Relaxed surfaces of MgNb2Si2 (P4/mbm)

Miller indices refer to the conventional cell with roughly a = 6.7 Å, c = 3.3 Å. A slab's termination, or an adsorbate's site, needn't be the most stable one. Unless it was free, the lattice is the bulk crystal's, which may come from another functional.

A (100) slab (4 Mg, 8 Nb and 8 Si atoms), relaxed in r2SCAN with the first 7 atoms held:
20
Lattice="3.4698 0 0 0 6.7945 0 0 0 27.5061" pbc="T T F"
Si 0 5.932 11.65
Nb 1.735 1.122 11.909
Nb 1.735 4.519 13.063
Si 0 2.534 13.322
Mg 0 0 14.185
Si 0 4.26 15.047
Nb 1.735 2.275 15.306
Mg 0 0.127 7.393
Si 0 4.143 8.29
Nb 1.735 2.286 8.652
Nb 1.735 5.66 9.598
Si 0 0.859 9.945
Mg 0 3.401 10.825
Nb 1.735 5.654 16.502
Si 0 0.851 16.726
Mg 0 3.392 17.5
Si 0 5.984 18.518
Nb 1.735 1.18 18.707
Nb 1.735 4.426 19.581
Si 0 2.641 20.023

A (100) slab (8 Mg, 16 Nb and 16 Si atoms), relaxed in r2SCAN:
40
Lattice="3.4698 0 0 0 13.589 0 0 0 28.369" pbc="T T F"
Mg 0 0.139 7.403
Si 0 10.966 8.285
Si 0 4.129 8.361
Nb 1.735 2.285 8.663
Nb 1.735 9.175 8.779
Nb 1.735 5.618 9.637
Nb 1.735 12.461 9.623
Si 0 7.615 9.838
Si 0 0.859 9.957
Mg 0 10.216 10.85
Mg 0 3.386 10.861
Si 0 5.945 11.623
Si 0 12.733 11.661
Nb 1.735 7.944 11.847
Nb 1.735 1.114 11.934
Nb 1.735 4.527 13.053
Nb 1.735 11.324 13.077
Si 0 2.526 13.343
Si 0 9.318 13.321
Mg 0 6.799 14.161
Mg 0 13.585 14.208
Si 0 4.268 15.026
Si 0 11.066 15.048
Nb 1.735 2.267 15.316
Nb 1.735 9.06 15.292
Nb 1.735 5.681 16.435
Nb 1.735 12.44 16.522
Si 0 0.85 16.746
Si 0 7.65 16.708
Mg 0 3.408 17.509
Mg 0 10.168 17.52
Si 0 5.935 18.412
Si 0 12.769 18.531
Nb 1.735 1.176 18.732
Nb 1.735 7.923 18.746
Nb 1.735 11.209 19.59
Nb 1.735 4.509 19.706
Si 0 2.665 20.008
Si 0 9.418 20.084
Mg 0 6.655 20.966

A (110) slab (6 Mg, 12 Nb and 12 Si atoms), relaxed in r2SCAN with the first 10 atoms held:
30
Lattice="3.4698 0 0 0 9.6089 0 0 0 28.3776" pbc="T T F"
Mg 0 0 12.194
Mg 0 4.804 12.194
Nb 1.735 2.402 13.01
Si 0 7.207 13.376
Si 0 1.182 14.597
Si 0 3.623 14.597
Nb 1.735 5.62 14.597
Nb 1.735 8.793 14.597
Si 0 7.207 15.817
Nb 1.735 2.402 16.183
Mg 0 5.033 7.317
Mg 0 9.381 7.317
Nb 1.735 7.207 8.393
Si 0 2.402 8.564
Nb 1.735 0.817 9.721
Nb 1.735 3.988 9.721
Si 0 5.968 9.83
Si 0 8.445 9.83
Si 0 2.402 10.991
Nb 1.735 7.207 11.406
Mg 0 0 16.996
Mg 0 4.804 16.996
Nb 1.735 7.207 17.804
Si 0 2.402 18.145
Nb 1.735 0.81 19.389
Nb 1.735 3.994 19.389
Si 0 5.949 19.421
Si 0 8.465 19.421
Si 0 2.402 20.522
Nb 1.735 7.207 20.75

A (210) slab (16 Mg, 32 Nb and 32 Si atoms), relaxed in r2SCAN:
80
Lattice="3.4698 0 0 0 30.386 0 0 0 26.9344" pbc="T T F"
Mg 0 29.093 7.419
Si 0 10.923 7.829
Si 0 26.166 7.807
Si 0 7.122 7.939
Si 0 22.395 7.889
Nb 1.735 9.038 8.414
Nb 1.735 24.301 8.427
Mg 0 18.262 8.712
Mg 0 3.01 8.755
Nb 1.735 5.623 9.041
Nb 1.735 20.903 8.989
Nb 1.735 0.451 9.115
Nb 1.735 15.747 9.077
Nb 1.735 12.103 9.387
Nb 1.735 27.378 9.355
Si 0 14.036 9.934
Si 0 10.217 10.081
Si 0 25.482 10.079
Si 0 29.224 10.108
Mg 0 7.587 10.504
Mg 0 22.826 10.476
Si 0 20.126 10.736
Si 0 4.908 10.804
Si 0 16.391 10.798
Si 0 1.195 10.855
Nb 1.735 18.254 11.395
Nb 1.735 3.066 11.466
Nb 1.735 9.625 11.939
Mg 0 12.166 11.902
Nb 1.735 14.705 11.883
Nb 1.735 24.843 11.945
Mg 0 27.357 11.974
Nb 1.735 29.894 11.985
Nb 1.735 21.268 12.4
Nb 1.735 6.058 12.467
Si 0 4.17 13.135
Si 0 7.949 13.108
Si 0 19.375 13.053
Si 0 23.153 13.084
Mg 0 16.714 13.433
Mg 0 1.518 13.501
Si 0 10.282 13.826
Si 0 14.062 13.799
Si 0 25.465 13.85
Si 0 29.242 13.881
Nb 1.735 12.174 14.467
Nb 1.735 27.349 14.535
Nb 1.735 18.723 14.949
Mg 0 6.066 15.032
Nb 1.735 8.606 14.995
Mg 0 21.26 14.96
Nb 1.735 23.774 14.99
Nb 1.735 3.526 15.052
Nb 1.735 15.166 15.468
Nb 1.735 30.363 15.54
Si 0 1.84 16.137
Si 0 13.323 16.13
Si 0 17.037 16.08
Si 0 28.492 16.198
Mg 0 10.644 16.43
Mg 0 25.791 16.458
Si 0 19.394 16.826
Si 0 8.014 16.853
Si 0 23.136 16.855
Si 0 4.196 17.001
Nb 1.735 6.129 17.548
Nb 1.735 21.239 17.58
Nb 1.735 17.78 17.82
Nb 1.735 2.484 17.857
Nb 1.735 12.608 17.894
Nb 1.735 27.715 17.945
Mg 0 15.222 18.179
Mg 0 30.356 18.222
Nb 1.735 9.193 18.52
Nb 1.735 24.316 18.507
Si 0 11.11 18.995
Si 0 26.223 19.045
Si 0 7.309 19.106
Si 0 22.452 19.127
Mg 0 19.525 19.516

A (310) slab (10 Mg, 20 Nb and 20 Si atoms), relaxed in r2SCAN:
50
Lattice="3.4698 0 0 0 21.4861 0 0 0 24.4316" pbc="T T F"
Si 0 19.248 7.522
Nb 1.735 12.583 7.772
Mg 0 15.094 7.79
Si 0 1.491 7.916
Mg 0 4.279 7.915
Si 0 7.078 7.906
Nb 1.735 8.927 7.87
Si 0 10.77 8.284
Nb 1.735 21.062 8.306
Nb 1.735 17.629 8.425
Nb 1.735 2.501 9.642
Si 0 12.933 9.571
Nb 1.735 6.043 9.66
Si 0 0.54 10.102
Mg 0 8.586 10.131
Si 0 16.643 10.057
Mg 0 19.345 10.15
Nb 1.735 11.067 10.347
Nb 1.735 14.7 10.444
Si 0 4.252 10.584
Si 0 6.435 11.651
Nb 1.735 17.554 11.85
Nb 1.735 21.146 11.867
Mg 0 2.149 12.216
Si 0 10.222 12.195
Mg 0 12.892 12.216
Si 0 15.561 12.237
Nb 1.735 4.637 12.565
Nb 1.735 8.229 12.582
Si 0 19.348 12.781
Si 0 0.045 13.848
Nb 1.735 11.083 13.987
Nb 1.735 14.716 14.085
Si 0 3.758 14.33
Mg 0 6.438 14.282
Mg 0 17.197 14.3
Si 0 9.14 14.375
Nb 1.735 1.796 14.79
Nb 1.735 19.74 14.772
Si 0 12.851 14.861
Nb 1.735 8.154 16.007
Nb 1.735 4.722 16.126
Si 0 15.014 16.148
Mg 0 0.018 16.516
Si 0 2.806 16.515
Si 0 18.705 16.525
Mg 0 10.69 16.642
Nb 1.735 16.857 16.561
Nb 1.735 13.201 16.66
Si 0 6.535 16.909

A (201) slab (10 Mg, 20 Nb and 20 Si atoms), relaxed in r2SCAN:
50
Lattice="6.7945 0 0 0 9.7121 0 0 0 25.723" pbc="T T F"
Si 5.889 0.632 7.283
Si 4.303 5.488 7.283
Nb 4.685 2.919 7.752
Nb 5.507 7.775 7.752
Mg 3.353 0.257 7.938
Mg 0.044 5.113 7.938
Nb 1.049 2.16 8.477
Si 2.554 4.346 8.456
Nb 2.348 7.016 8.477
Si 0.843 9.202 8.456
Si 5.955 3.239 9.87
Si 4.237 8.095 9.87
Nb 5.681 0.563 10.012
Nb 4.511 5.419 10.012
Mg 3.398 2.615 10.448
Mg 6.793 7.471 10.448
Nb 1.15 4.595 10.844
Nb 2.248 9.451 10.844
Si 0.863 1.976 11.059
Si 2.534 6.832 11.059
Si 4.252 0.804 12.234
Si 5.94 5.66 12.234
Nb 5.677 3.027 12.466
Nb 4.515 7.883 12.466
Mg 0 0.205 12.862
Mg 3.397 5.061 12.862
Nb 2.28 2.24 13.257
Nb 1.118 7.096 13.257
Si 0.854 4.463 13.489
Si 2.543 9.319 13.489
Si 4.26 3.291 14.664
Si 5.931 8.147 14.664
Nb 4.547 0.671 14.879
Nb 5.645 5.527 14.879
Mg 0.001 2.652 15.275
Mg 3.396 7.508 15.275
Nb 2.284 4.703 15.711
Nb 1.113 9.56 15.711
Si 2.558 2.028 15.853
Si 0.839 6.884 15.853
Nb 4.446 3.106 17.246
Nb 5.746 7.962 17.246
Si 5.951 0.92 17.267
Si 4.24 5.776 17.267
Mg 3.442 0.153 17.785
Mg 6.75 5.009 17.785
Nb 1.288 2.348 17.971
Nb 2.11 7.204 17.971
Si 2.491 4.634 18.44
Si 0.906 9.49 18.44

A (211) slab (20 Mg, 40 Nb and 40 Si atoms), relaxed in r2SCAN:
100
Lattice="9.7121 0 0 -4.7534 14.4303 0 0 0 26.2098" pbc="T T F"
Mg 0.454 0.243 7.516
Si -0.588 13.85 8.12
Si 2.93 2.926 8.188
Mg 7.224 3.943 8.202
Si 6.702 6.575 8.154
Si 5.43 10.211 8.194
Mg -0.009 11.16 8.223
Si 7.883 1.325 8.518
Nb -0.484 6.114 8.482
Nb 1.974 13.321 8.455
Nb 4.459 5.106 8.64
Si 0.633 8.57 8.58
Si 4.363 12.296 8.593
Si 1.883 5.02 8.676
Nb 2.738 10.182 8.726
Nb -2.743 12.352 8.664
Nb 0.235 2.961 8.806
Nb 5.216 1.75 8.969
Nb -2.028 8.964 8.961
Mg 4.928 8.022 9.585
Mg 2.503 0.818 9.695
Nb 2.1 7.102 10.318
Nb 4.595 14.319 10.416
Si 5.598 3.809 10.518
Si -1.658 11.018 10.528
Si 6.759 0.264 10.555
Si -0.491 7.491 10.576
Nb 2.97 3.621 10.83
Nb 7.011 6.037 10.797
Nb 5.414 10.847 10.824
Nb -0.232 13.256 10.792
Mg 0.249 4.889 11.008
Mg 2.699 12.096 10.968
Nb 7.858 2.592 11.05
Si 4.355 5.865 11.092
Si 3.212 9.455 11.085
Nb 0.592 9.806 11.081
Si -2.876 13.062 11.143
Si 0.758 2.242 11.157
Mg 4.969 1.642 12.008
Mg -2.266 8.858 12.001
Nb 2.126 0.703 12.737
Nb 4.612 7.926 12.685
Si 9.195 1.03 12.817
Si 8.043 4.628 12.82
Si 1.967 8.251 12.789
Si 0.805 11.842 12.819
Nb 5.404 4.455 13.068
Mg 2.582 5.649 13.105
Nb -0.24 6.844 13.142
Nb -1.814 11.665 13.085
Mg 5.061 12.864 13.105
Nb 2.225 14.064 13.125
Si 3.197 3.047 13.421
Si 6.833 6.671 13.39
Si 5.681 10.268 13.393
Si -0.395 13.887 13.391
Nb 0.552 3.373 13.525
Nb 3.037 10.596 13.473
Mg 7.43 2.44 14.209
Mg 0.195 9.656 14.202
Nb 4.572 1.493 15.128
Si 1.952 1.844 15.125
Si 0.809 5.434 15.118
Si 4.406 9.056 15.052
Si 3.287 12.667 15.067
Mg 4.915 6.41 15.202
Nb -2.694 8.707 15.159
Mg -2.288 13.633 15.242
Nb 9.462 0.452 15.385
Nb 7.864 5.262 15.412
Nb 2.194 7.678 15.38
Nb 0.643 12.473 15.417
Si 5.655 3.807 15.634
Si 6.822 0.281 15.682
Si -0.434 7.49 15.692
Si -1.595 11.035 15.655
Nb 5.528 11.41 15.794
Nb 3.064 4.197 15.891
Mg 2.661 10.481 16.515
Mg 0.236 3.277 16.625
Nb 7.192 2.334 17.249
Nb -0.052 9.549 17.241
Nb 4.929 8.337 17.404
Nb 2.426 1.116 17.484
Si 3.281 6.278 17.533
Nb 3.153 13.377 17.546
Si 4.531 2.728 17.63
Nb 0.705 6.193 17.57
Si -3.952 13.433 17.617
Nb 5.648 5.184 17.728
Si -2.719 9.973 17.692
Nb -1.564 12.408 17.755
Mg 5.173 0.138 17.987
Si -0.266 1.088 18.016
Mg -2.06 7.355 18.008
Si 2.234 8.372 18.022
Si -1.538 4.724 18.056
Si 0.999 11.879 18.09
Mg 4.71 11.056 18.693

A (221) slab (12 Mg, 24 Nb and 24 Si atoms), relaxed in r2SCAN:
60
Lattice="9.6089 0 0 4.8044 8.4405 0 0 0 26.6305" pbc="T T F"
Si 6.999 3.437 7.318
Nb 5.467 5.393 7.938
Mg 4.654 2.6 7.987
Nb 7.199 1.025 8.212
Si 13.252 7.193 8.191
Mg 9.541 3.087 8.333
Si 10.886 7.038 8.35
Nb 2.777 4.766 8.937
Si 2.328 2.174 9.069
Si 7.212 6.585 9.296
Nb 0.727 0.138 9.398
Nb 4.079 0.089 9.427
Nb 7.056 3.915 9.997
Mg 9.606 5.768 10.266
Si 5.965 1.577 10.37
Si 8.429 1.627 10.384
Mg 4.821 6.056 10.589
Nb 12.023 7.737 10.725
Nb 3.962 3.079 11.154
Si 2.406 0.925 11.293
Nb 10.435 3.033 11.286
Si 12.01 5.207 11.368
Nb 7.25 6.801 12.002
Si 8.415 4.455 12.314
Mg 4.81 0.268 12.373
Mg 9.615 0.269 12.36
Si 5.983 4.474 12.35
Nb 7.213 2.13 12.651
Si 2.402 3.748 13.29
Nb 10.407 5.875 13.266
Si 12.011 8.018 13.341
Nb 4.007 5.89 13.364
Nb 2.396 1.195 13.98
Mg 4.799 3.057 14.257
Mg 9.603 3.056 14.271
Si 5.998 7.31 14.316
Si 8.43 7.292 14.28
Nb 7.163 4.964 14.629
Nb 8.783 0.292 15.344
Si 7.203 2.4 15.338
Si 12.012 6.559 15.262
Nb 5.647 0.246 15.477
Nb 2.39 4.029 15.905
Mg 9.592 5.71 16.041
Si 1.18 1.698 16.246
Si 3.644 1.748 16.26
Mg 4.807 5.998 16.365
Nb 7.357 7.85 16.634
Nb 5.53 3.236 17.203
Nb 8.882 3.187 17.233
Si 7.202 5.18 17.335
Si 7.281 1.151 17.562
Nb 11.637 6.999 17.694
Mg 9.677 0.238 18.297
Si 3.527 4.727 18.281
Nb 2.41 2.3 18.418
Si 10.77 4.573 18.44
Mg 4.955 0.725 18.643
Nb 8.947 6.373 18.692
Si 7.414 8.328 19.312
